Relaxed structures: Cmc21 Al4CO4(010) on F-43m InP(100)

2 cells of Al4CO4(010) on 6 of InP(100), with [100] along [001]; the film is strained by +2.7% and −2.7% in the plane and −0.1% along its normal. The learned potential PET-MAD placed the film on the substrate, for up to three pairs of terminations. DFT then relaxed up to 6 Å on each side of the interface, with the rest of the substrate held and the rest of the film rigid, and the same atoms of each slab alone.

The interface (80 Al, 20 C, 48 In, 80 O and 48 P atoms), relaxed in r2SCAN+rVV10:
276
Lattice="4.162 4.162 0 -12.4861 12.4861 0 0 0 60.48" pbc="T T F"
P 0.004 6.188 7.549
P -4.158 10.35 7.549
P -8.32 14.512 7.549
In -1.606 6.25 9.371
In 1.602 6.253 9.382
In -5.768 10.412 9.371
In -2.56 10.415 9.382
In -9.93 14.574 9.371
In -6.722 14.577 9.382
P -2.086 4.17 10.783
P 2.081 4.167 10.78
P -6.248 8.332 10.783
P -2.081 8.329 10.78
P -10.41 12.494 10.783
P -6.243 12.491 10.78
In -0.003 0.025 12.278
In -0.002 4.137 12.274
In -4.165 4.187 12.278
In -8.328 8.349 12.278
In -4.164 8.3 12.274
In -8.326 12.461 12.274
P 0 2.081 13.742
P -4.162 6.243 13.742
P 0 6.243 13.742
P -8.324 10.405 13.742
P -4.162 10.405 13.742
P -8.324 14.567 13.742
In -2.081 2.081 15.214
In 2.081 2.081 15.214
In -6.243 6.243 15.214
In -2.081 6.243 15.214
In -10.405 10.405 15.214
In -6.243 10.405 15.214
P -2.081 4.162 16.685
P 2.081 4.162 16.685
P -6.243 8.324 16.685
P -2.081 8.324 16.685
P -10.405 12.486 16.685
P -6.243 12.486 16.685
In 0 0 18.157
In -4.162 4.162 18.157
In 0 4.162 18.157
In -8.324 8.324 18.157
In -4.162 8.324 18.157
In -8.324 12.486 18.157
P 0 2.081 19.628
P -4.162 6.243 19.628
P 0 6.243 19.628
P -8.324 10.405 19.628
P -4.162 10.405 19.628
P -8.324 14.567 19.628
In -2.081 2.081 21.1
In 2.081 2.081 21.1
In -6.243 6.243 21.1
In -2.081 6.243 21.1
In -10.405 10.405 21.1
In -6.243 10.405 21.1
P -2.081 4.162 22.571
P 2.081 4.162 22.571
P -6.243 8.324 22.571
P -2.081 8.324 22.571
P -10.405 12.486 22.571
P -6.243 12.486 22.571
In 0 0 24.043
In -4.162 4.162 24.043
In 0 4.162 24.043
In -8.324 8.324 24.043
In -4.162 8.324 24.043
In -8.324 12.486 24.043
P 0 2.081 25.514
P -4.162 6.243 25.514
P 0 6.243 25.514
P -8.324 10.405 25.514
P -4.162 10.405 25.514
P -8.324 14.567 25.514
In -2.01 6.161 26.944
In 2.082 2.15 26.95
In -10.422 10.427 26.982
In -6.274 10.44 26.984
In -2.111 10.414 26.998
In 2.057 6.174 27.092
P -6.195 8.342 28.381
P -10.345 12.539 28.391
P -1.748 4.174 28.499
P -6.232 12.533 28.521
P 1.849 4.057 28.571
P -1.99 8.179 28.592
In -3.926 4.936 29.329
In -0.066 0.432 29.592
In -4.048 12.149 29.901
In -8.31 12.428 29.947
P -3.242 7.33 30.325
In -4.901 9.465 30.371
In 0.007 4.339 30.72
P -1.245 2.068 31.037
O -7.598 15.88 31.188
O -5.864 6.142 31.537
P -7.068 9.476 31.746
C -2.525 6.904 31.967
C -8.65 12.798 32.042
Al -10.503 12.34 32.338
Al -8.232 14.665 32.334
Al -2.087 8.757 32.405
Al -4.346 6.379 32.506
Al -0.683 0.843 32.896
Al -1.227 5.619 32.936
Al -6.88 7.239 32.882
O 3.008 3.239 33.13
O -4.611 4.735 33.14
Al -7.593 11.601 33.192
O 1.071 1.103 33.266
O -3.356 9.649 33.26
O -6.744 15.024 33.262
O -5.216 7.46 33.565
O -2.069 4.394 34.088
O -0.076 6.392 34.144
Al 1.822 2.43 34.227
O -6.368 12.512 34.23
O -1.47 1.576 34.271
O -7.783 7.827 34.295
Al -4.439 8.798 34.383
O -8.425 10.58 34.407
Al -3.829 3.982 34.523
Al -6.005 14.289 34.635
Al -1.125 3.154 35.057
Al 1.138 5.404 35.087
Al -7.4 9.324 35.201
Al -5.123 11.607 35.176
C 0.705 3.569 35.372
O -3.369 7.762 35.395
O -9.657 13.962 35.378
C -5.6 9.82 35.497
O -2.444 2.578 36.253
C -4.449 4.613 36.276
C -10.735 10.831 36.346
O -8.689 8.716 36.374
Al -4.026 6.456 36.543
Al -2.119 8.341 36.58
Al -10.276 12.669 36.557
Al -8.4 14.572 36.582
Al 1.319 2.964 37.117
Al -4.915 9.199 37.163
O 0.975 1.196 37.431
O 3.087 3.332 37.417
O -5.268 7.439 37.431
O -3.156 9.575 37.417
Al -3.374 3.505 37.515
O -2.531 6.822 37.468
Al -9.617 9.748 37.515
O -8.774 13.065 37.468
Al -0.252 0.38 38.479
O 0.592 3.703 38.527
Al -6.495 6.623 38.479
O -5.651 9.946 38.527
O -2.145 4.317 38.565
O -0.033 6.455 38.577
O -8.388 10.56 38.565
O -6.276 12.698 38.577
Al -1.794 6.083 38.86
Al -8.037 12.326 38.86
Al -0.909 3.312 39.422
Al 0.967 5.211 39.424
Al -7.152 9.555 39.422
Al -5.276 11.454 39.424
O -5.503 5.622 39.616
O -11.746 11.865 39.616
C -1.358 1.482 39.653
C -7.601 7.725 39.653
O -0.302 4.584 40.623
C -2.401 6.686 40.587
O -6.545 10.827 40.623
C -8.644 12.929 40.587
Al -4.237 6.249 40.817
Al -1.952 8.515 40.818
Al -10.48 12.492 40.817
Al -8.195 14.758 40.818
Al -0.754 0.88 41.38
Al -6.997 7.123 41.38
O 1.006 1.251 41.661
O 3.056 3.277 41.675
O -4.612 4.741 41.713
O -5.237 7.494 41.661
O -3.187 9.52 41.675
O -10.855 10.984 41.713
Al -1.293 5.586 41.76
Al -7.536 11.829 41.76
Al 1.829 2.461 42.724
Al -4.415 8.704 42.724
O -1.489 1.621 42.771
O -2.114 4.374 42.822
O -0.064 6.399 42.81
O -7.732 7.865 42.771
O -8.357 10.617 42.822
O -6.307 12.642 42.81
Al -3.875 4.002 43.104
Al -10.118 10.245 43.104
Al -1.114 3.13 43.669
Al 1.172 5.393 43.666
Al -7.357 9.373 43.669
Al -5.071 11.636 43.666
C 0.723 3.563 43.897
O -3.422 7.703 43.861
C -5.52 9.806 43.897
O -9.665 13.946 43.861
C -4.482 4.604 44.831
C -10.725 10.848 44.831
O -2.383 2.503 44.868
O -8.626 8.746 44.868
Al -4.033 6.434 45.062
Al -2.156 8.33 45.061
Al -10.276 12.677 45.062
Al -8.399 14.573 45.061
Al 1.326 2.961 45.625
Al -4.917 9.204 45.625
O 0.975 1.196 45.92
O 3.087 3.332 45.906
O -5.268 7.439 45.92
O -3.156 9.575 45.906
Al -3.374 3.505 46.005
O -2.531 6.822 45.957
Al -9.617 9.748 46.005
O -8.774 13.065 45.957
Al -0.252 0.38 46.968
O 0.592 3.703 47.016
Al -6.495 6.623 46.968
O -5.651 9.946 47.016
O -2.145 4.317 47.054
O -0.033 6.455 47.067
O -8.388 10.56 47.054
O -6.276 12.698 47.067
Al -1.794 6.083 47.349
Al -8.037 12.326 47.349
Al -0.914 3.309 47.894
Al 0.977 5.213 47.894
Al -7.157 9.552 47.894
Al -5.266 11.456 47.894
C -1.359 1.487 48.161
O -5.518 5.636 48.197
C -7.602 7.73 48.161
O -11.761 11.88 48.197
O -0.313 4.601 49.042
C -2.467 6.748 49.043
O -6.556 10.844 49.042
C -8.71 12.992 49.043
Al -4.287 6.3 49.405
Al -2.018 8.568 49.403
Al -10.53 12.543 49.405
Al -8.261 14.811 49.403
Al -0.831 0.954 49.955
Al -7.074 7.197 49.955
Al -1.326 5.61 50.107
Al -7.569 11.853 50.107
O 0.953 1.341 50.185
O 2.946 3.332 50.187
O -5.29 7.584 50.185
O -3.297 9.575 50.187
O -4.746 4.866 50.475
O -10.989 11.109 50.475
Al 1.479 2.807 51.076
O -2.127 4.428 51.087
O -0.145 6.411 51.086
Al -4.764 9.05 51.076
O -8.37 10.671 51.087
O -6.388 12.654 51.086
O -1.528 1.651 51.393
O -7.771 7.894 51.393
Al -3.718 3.838 51.484
Al -9.961 10.081 51.484
Al -1.214 3.259 52.2
Al 1.026 5.497 52.197
Al -7.457 9.502 52.2
Al -5.217 11.74 52.197
C 0.59 3.693 52.418
C -5.653 9.937 52.418
O -2.907 3.027 52.952
O -9.15 9.27 52.952

The strained slab of Cmc21 Al4CO4(010) alone (80 Al, 20 C and 80 O atoms), relaxed in r2SCAN+rVV10:
180
Lattice="4.162 4.162 0 -12.4861 12.4861 0 0 0 34.56" pbc="T T F"
O -6.041 6.136 6.56
O -12.284 12.38 6.561
C -2.546 6.802 7.096
C -8.788 13.045 7.096
Al -4.353 6.365 7.311
Al -2.109 8.61 7.31
Al -10.595 12.608 7.311
Al -8.352 14.853 7.31
Al -0.598 0.692 8.029
Al -6.841 6.935 8.029
O -4.679 4.772 8.14
O -10.922 11.016 8.14
O 0.985 1.29 8.427
O 2.964 3.271 8.423
Al -1.66 5.917 8.443
O -5.258 7.533 8.427
O -3.28 9.514 8.423
Al -7.903 12.16 8.443
O -1.627 1.72 9.037
O -7.87 7.963 9.037
O -2.179 4.437 9.315
O -0.181 6.437 9.316
O -8.422 10.68 9.315
O -6.424 12.68 9.316
Al 1.787 2.47 9.411
Al -4.456 8.713 9.411
Al -3.961 4.056 9.558
Al -10.204 10.3 9.558
Al -1.175 3.16 10.103
Al 1.095 5.431 10.104
Al -7.418 9.403 10.103
Al -5.148 11.674 10.104
C 0.642 3.613 10.467
O -3.449 7.711 10.486
C -5.601 9.856 10.467
O -9.692 13.954 10.486
O -2.406 2.5 11.315
O -8.649 8.743 11.315
C -4.49 4.59 11.356
C -10.733 10.833 11.356
Al -4.048 6.417 11.626
Al -2.158 8.316 11.627
Al -10.291 12.661 11.626
Al -8.401 14.56 11.627
Al 1.304 2.957 12.167
Al -4.939 9.2 12.167
O 0.966 1.178 12.468
O 3.078 3.315 12.454
O -2.54 6.804 12.505
O -5.277 7.421 12.468
O -3.165 9.558 12.454
O -8.783 13.047 12.505
Al -3.382 3.487 12.553
Al -9.626 9.73 12.553
Al -0.261 0.362 13.516
Al -6.504 6.605 13.516
O 0.583 3.685 13.564
O -2.154 4.3 13.602
O -0.042 6.437 13.615
O -5.66 9.928 13.564
O -8.397 10.543 13.602
O -6.285 12.68 13.615
Al -1.803 6.066 13.897
Al -8.046 12.309 13.897
Al -0.918 3.295 14.459
Al 0.958 5.193 14.461
Al -7.161 9.538 14.459
Al -5.285 11.436 14.461
C -1.367 1.464 14.69
O -5.512 5.604 14.653
C -7.61 7.708 14.69
O -11.755 11.848 14.653
C -2.41 6.668 15.624
C -8.653 12.911 15.624
O -0.311 4.566 15.66
O -6.554 10.809 15.66
Al -4.246 6.231 15.854
Al -1.961 8.497 15.855
Al -10.489 12.474 15.854
Al -8.204 14.74 15.855
Al -0.763 0.862 16.417
Al -7.006 7.105 16.417
O 0.997 1.234 16.699
O 3.047 3.259 16.713
O -4.621 4.723 16.75
O -5.246 7.477 16.699
O -3.196 9.502 16.713
O -10.864 10.966 16.75
Al -1.302 5.568 16.797
Al -7.545 11.811 16.797
O -1.498 1.604 17.809
Al 1.82 2.443 17.761
O -0.073 6.381 17.847
O -7.741 7.847 17.809
Al -4.423 8.686 17.761
O -6.316 12.624 17.847
O -2.123 4.356 17.859
O -8.366 10.599 17.859
Al -3.884 3.985 18.142
Al -10.127 10.228 18.142
Al -1.123 3.112 18.706
Al 1.163 5.376 18.704
Al -7.366 9.355 18.706
Al -5.08 11.619 18.704
C 0.714 3.546 18.935
O -3.431 7.686 18.898
C -5.529 9.789 18.935
O -9.674 13.929 18.898
O -2.392 2.485 19.905
C -4.491 4.587 19.869
O -8.635 8.728 19.905
C -10.734 10.83 19.869
Al -4.042 6.416 20.1
Al -2.165 8.312 20.099
Al -10.285 12.659 20.1
Al -8.408 14.555 20.099
Al 1.318 2.943 20.662
Al -4.925 9.186 20.662
O 3.078 3.315 20.943
O -3.165 9.558 20.943
O 0.966 1.178 20.957
Al -3.382 3.487 21.042
O -2.54 6.804 20.995
O -5.277 7.421 20.957
Al -9.626 9.73 21.042
O -8.783 13.047 20.995
Al -0.261 0.362 22.006
Al -6.504 6.605 22.006
O 0.583 3.685 22.053
O -2.154 4.3 22.092
O -0.042 6.437 22.104
O -5.66 9.928 22.053
O -8.397 10.543 22.092
O -6.285 12.68 22.104
Al -1.803 6.066 22.387
Al -8.046 12.309 22.387
Al -0.923 3.291 22.932
Al 0.969 5.195 22.932
Al -7.166 9.534 22.932
Al -5.275 11.438 22.932
C -1.368 1.469 23.198
O -5.527 5.619 23.234
C -7.611 7.712 23.198
O -11.77 11.862 23.234
O -0.322 4.583 24.079
C -2.476 6.731 24.08
O -6.565 10.826 24.079
C -8.719 12.974 24.08
Al -4.296 6.282 24.442
Al -2.027 8.55 24.441
Al -10.539 12.525 24.442
Al -8.27 14.794 24.441
Al -0.84 0.936 24.992
Al -7.083 7.179 24.992
Al -1.335 5.592 25.144
Al -7.578 11.835 25.144
O 0.944 1.323 25.223
O 2.937 3.314 25.225
O -5.299 7.566 25.223
O -3.306 9.557 25.225
O -4.755 4.848 25.512
O -10.998 11.091 25.512
Al 1.47 2.789 26.113
O -2.136 4.41 26.124
O -0.154 6.393 26.123
Al -4.773 9.032 26.113
O -8.379 10.653 26.124
O -6.397 12.636 26.123
O -1.537 1.634 26.43
O -7.78 7.877 26.43
Al -3.727 3.82 26.522
Al -9.97 10.063 26.522
Al -1.223 3.241 27.237
Al 1.017 5.479 27.235
Al -7.466 9.484 27.237
Al -5.226 11.723 27.235
C 0.581 3.676 27.455
C -5.662 9.919 27.455
O -2.916 3.009 27.989
O -9.159 9.252 27.989

The interface (80 Al, 20 C, 48 In, 80 O and 48 P atoms), relaxed in r2SCAN+rVV10:
276
Lattice="4.162 4.162 0 -12.4861 12.4861 0 0 0 57.6" pbc="T T F"
In -0.001 0.005 6.683
In -4.163 4.167 6.683
In -8.325 8.329 6.683
P 0.001 2.387 6.89
P 0.001 5.946 6.888
P -4.161 6.549 6.89
P -4.161 10.108 6.888
P -8.323 10.711 6.89
P -8.323 14.27 6.888
In 2.082 2.08 8.443
In -2.08 6.242 8.443
In 2.078 6.243 8.444
In -6.242 10.404 8.443
In -2.084 10.405 8.444
In -6.246 14.567 8.444
P -2.088 4.161 9.931
P 2.088 4.16 9.932
P -6.25 8.323 9.931
P -2.074 8.322 9.932
P -10.412 12.485 9.931
P -6.236 12.485 9.932
In 0 0 11.395
In -4.162 4.162 11.395
In 0 4.162 11.395
In -8.324 8.324 11.395
In -4.162 8.324 11.395
In -8.324 12.486 11.395
P 0 2.081 12.866
P -4.162 6.243 12.866
P 0 6.243 12.866
P -8.324 10.405 12.866
P -4.162 10.405 12.866
P -8.324 14.567 12.866
In -2.081 2.081 14.338
In 2.081 2.081 14.338
In -6.243 6.243 14.338
In -2.081 6.243 14.338
In -10.405 10.405 14.338
In -6.243 10.405 14.338
P -2.081 4.162 15.809
P 2.081 4.162 15.809
P -6.243 8.324 15.809
P -2.081 8.324 15.809
P -10.405 12.486 15.809
P -6.243 12.486 15.809
In 0 0 17.281
In -4.162 4.162 17.281
In 0 4.162 17.281
In -8.324 8.324 17.281
In -4.162 8.324 17.281
In -8.324 12.486 17.281
P 0 2.081 18.752
P -4.162 6.243 18.752
P 0 6.243 18.752
P -8.324 10.405 18.752
P -4.162 10.405 18.752
P -8.324 14.567 18.752
In -2.081 2.081 20.224
In 2.081 2.081 20.224
In -6.243 6.243 20.224
In -2.081 6.243 20.224
In -10.405 10.405 20.224
In -6.243 10.405 20.224
P -2.081 4.162 21.695
P 2.081 4.162 21.695
P -6.243 8.324 21.695
P -2.081 8.324 21.695
P -10.405 12.486 21.695
P -6.243 12.486 21.695
In 0 0 23.167
In -4.162 4.162 23.167
In 0 4.162 23.167
In -8.324 8.324 23.167
In -4.162 8.324 23.167
In -8.324 12.486 23.167
P 0.171 6.247 24.489
P -0.163 2.054 24.617
P -4.08 6.242 24.584
P -8.337 10.408 24.728
P -4.154 10.424 24.719
P -8.441 14.574 24.694
In -1.897 6.183 25.85
In 1.848 2.044 26.099
In -6.116 6.285 26.091
In 1.992 6.064 26.246
In -6.323 14.535 26.183
In -6.251 10.561 26.299
P -1.121 8.169 27.345
P -1.349 4.126 27.359
P -5.829 8.338 27.589
P -10.915 12.474 27.601
P 0.857 4.187 27.693
P -6.277 12.603 27.95
In -3.429 8.154 28.11
In -8.676 13.05 28.495
In -0.851 5.882 29.226
O -0.935 1.087 29.425
O -3.347 11.343 29.627
Al 0.83 1.279 29.961
Al -5.708 7.65 30.078
C -9.757 14.237 30.08
Al 3.073 3.615 30.218
C -3.785 8.023 30.268
Al -3.33 9.834 30.598
Al -1.649 1.916 30.923
O -11.957 12.256 31.005
Al -4.004 12.326 30.986
O -5.821 6.048 31.093
O -0.016 2.53 31.157
O -6.551 8.87 31.2
Al -2.594 6.947 31.282
O 2.004 4.46 31.434
Al -9.115 13.436 31.637
O -4.373 10.767 31.749
O -2.672 2.885 32.005
O -9.14 9.209 32.014
Al 0.7 3.657 32.28
O -3.294 5.617 32.266
O -1.267 7.659 32.267
Al -5.73 9.882 32.375
O -9.623 11.927 32.376
O -7.616 13.928 32.379
Al -5.08 5.287 32.491
Al -11.401 11.549 32.508
Al -2.29 4.343 33.049
Al 0.003 6.62 33.024
Al -8.639 10.594 33.107
Al -6.35 12.859 33.113
O 1.669 2.561 33.351
C -0.454 4.782 33.367
O -4.724 8.842 33.424
C -6.836 11.046 33.443
O -3.533 3.689 34.264
C -5.695 5.747 34.289
O -9.834 9.906 34.321
C -11.941 12.023 34.307
Al -3.381 9.48 34.524
Al 0.995 1.352 34.57
Al 2.888 3.247 34.566
Al -5.259 7.568 34.582
Al 0.106 4.142 35.102
Al -6.134 10.366 35.116
O -0.235 2.352 35.406
O 1.877 4.489 35.392
O -3.74 7.978 35.443
O -6.478 8.595 35.406
O -4.366 10.732 35.392
O -9.983 14.221 35.443
Al -4.583 4.661 35.49
Al -10.826 10.904 35.49
Al -1.462 1.536 36.454
O -0.618 4.859 36.502
O -3.355 5.474 36.54
Al -7.705 7.779 36.454
O -6.861 11.102 36.502
O -9.598 11.717 36.54
O -1.243 7.611 36.552
O -7.486 13.854 36.552
Al -3.004 7.24 36.835
Al -9.247 13.483 36.835
Al -2.119 4.468 37.397
Al -0.242 6.367 37.399
Al -8.362 10.711 37.397
Al -6.486 12.61 37.399
O -0.47 0.535 37.591
C -2.568 2.638 37.628
O -6.713 6.778 37.591
C -8.811 8.882 37.628
O -1.512 5.74 38.598
C -3.61 7.842 38.562
O -7.755 11.983 38.598
C -9.853 14.085 38.562
Al 0.796 1.162 38.792
Al 3.081 3.428 38.793
Al -5.446 7.405 38.792
Al -3.162 9.671 38.793
Al -1.964 2.036 39.355
Al -8.207 8.279 39.355
O -0.204 2.408 39.636
O -6.447 8.65 39.636
O 1.846 4.433 39.65
O -5.821 5.897 39.688
Al -2.502 6.742 39.735
O -4.397 10.676 39.65
O -12.065 12.14 39.688
Al -8.745 12.985 39.735
O -2.699 2.778 40.746
Al 0.619 3.617 40.699
O -8.942 9.021 40.746
Al -5.624 9.86 40.699
O -3.324 5.53 40.797
O -1.274 7.555 40.785
O -9.567 11.773 40.797
O -7.517 13.798 40.785
Al -5.085 5.159 41.079
Al -11.328 11.402 41.079
Al -2.324 4.286 41.644
Al -0.038 6.55 41.641
Al -8.566 10.529 41.644
Al -6.281 12.793 41.641
O 1.611 2.616 41.836
O -4.632 8.859 41.836
C -0.487 4.72 41.872
C -6.73 10.963 41.872
O -3.593 3.659 42.843
C -5.691 5.761 42.807
O -9.836 9.902 42.843
C -11.934 12.004 42.807
Al 1 1.347 43.038
Al 2.877 3.243 43.036
Al -5.243 7.59 43.038
Al -3.366 9.486 43.036
Al 0.117 4.117 43.6
Al -6.126 10.36 43.6
O -0.235 2.352 43.895
O 1.877 4.489 43.881
O -3.74 7.978 43.932
O -6.478 8.595 43.895
O -4.366 10.732 43.881
O -9.983 14.221 43.932
Al -4.583 4.661 43.98
Al -10.826 10.904 43.98
Al -1.462 1.536 44.943
Al -7.705 7.779 44.943
O -0.618 4.859 44.991
O -3.355 5.474 45.029
O -1.243 7.611 45.042
O -6.861 11.102 44.991
O -9.598 11.717 45.029
O -7.486 13.854 45.042
Al -3.004 7.24 45.324
Al -9.247 13.483 45.324
Al -2.124 4.465 45.869
Al -0.232 6.369 45.869
Al -8.367 10.708 45.869
Al -6.475 12.612 45.869
C -2.569 2.643 46.136
C -8.812 8.886 46.136
O -0.484 0.55 46.172
O -6.727 6.793 46.172
O -1.522 5.757 47.017
C -3.677 7.905 47.018
O -7.765 12 47.017
C -9.92 14.148 47.018
Al 0.746 1.213 47.38
Al 3.015 3.481 47.378
Al -5.497 7.456 47.38
Al -3.228 9.725 47.378
Al -2.041 2.11 47.93
Al -8.284 8.353 47.93
Al -2.536 6.766 48.082
Al -8.779 13.009 48.082
O -0.257 2.497 48.16
O 1.736 4.488 48.162
O -6.5 8.74 48.16
O -4.507 10.731 48.162
O -5.956 6.022 48.45
O -12.199 12.265 48.45
Al 0.269 3.963 49.051
O -3.337 5.584 49.062
O -1.354 7.567 49.061
Al -5.974 10.206 49.051
O -9.58 11.827 49.062
O -7.597 13.81 49.061
O -2.738 2.808 49.368
O -8.981 9.051 49.368
Al -4.927 4.994 49.459
Al -11.17 11.237 49.459
Al -2.423 4.415 50.175
Al -0.184 6.653 50.172
Al -8.666 10.658 50.175
Al -6.427 12.896 50.172
C -0.62 4.85 50.393
C -6.863 11.093 50.393
O -4.117 4.183 50.927
O -10.36 10.426 50.927
